Relaxed crystal structures

La3UGe8 (P-4m2), relaxed in PBE:
{"group": "P-4m2", "cell": {"a": 4.197, "c": 16.056}, "sites": [["U", "1a", 0, 0, 0], ["La", "1c", 0.5, 0.5, 0.5], ["La", "2g", 0, 0.5, 0.2456], ["Ge", "2e", 0, 0, 0.418], ["Ge", "2f", 0.5, 0.5, 0.0771], ["Ge", "2g", 0, 0.5, 0.6721], ["Ge", "2g", 0, 0.5, 0.8371]]}

Sr7UGe8 (Cmm2), relaxed in PBE:
{"group": "Cmm2", "cell": {"a": 9.485, "b": 8.381, "c": 11.436}, "sites": [["U", "2a", 0, 0, 0.368], ["Sr", "2b", 0, 0.5, 0.3537], ["Sr", "4e", 0, 0.2534, 0.6347], ["Sr", "4d", 0.2494, 0, 0.8624], ["Sr", "4c", 0.25, 0.25, 0.1401], ["Ge", "2a", 0, 0, 0.0875], ["Ge", "2b", 0, 0.5, 0.0663], ["Ge", "4e", 0, 0.2467, 0.9307], ["Ge", "4d", 0.2432, 0, 0.5619], ["Ge", "4c", 0.25, 0.25, 0.4192]]}

Ca7UGe8 (Cmm2), relaxed in r2SCAN:
{"group": "Cmm2", "cell": {"a": 9.056, "b": 8.006, "c": 10.828}, "sites": [["U", "2a", 0, 0, 0.364], ["Ca", "2b", 0, 0.5, 0.3624], ["Ca", "4e", 0, 0.2507, 0.6388], ["Ca", "4d", 0.2501, 0, 0.8662], ["Ca", "4c", 0.25, 0.25, 0.1412], ["Ge", "2a", 0, 0, 0.0832], ["Ge", "2b", 0, 0.5, 0.0749], ["Ge", "4e", 0, 0.2491, 0.9266], ["Ge", "4d", 0.2486, 0, 0.5778], ["Ge", "4c", 0.25, 0.25, 0.4258]]}
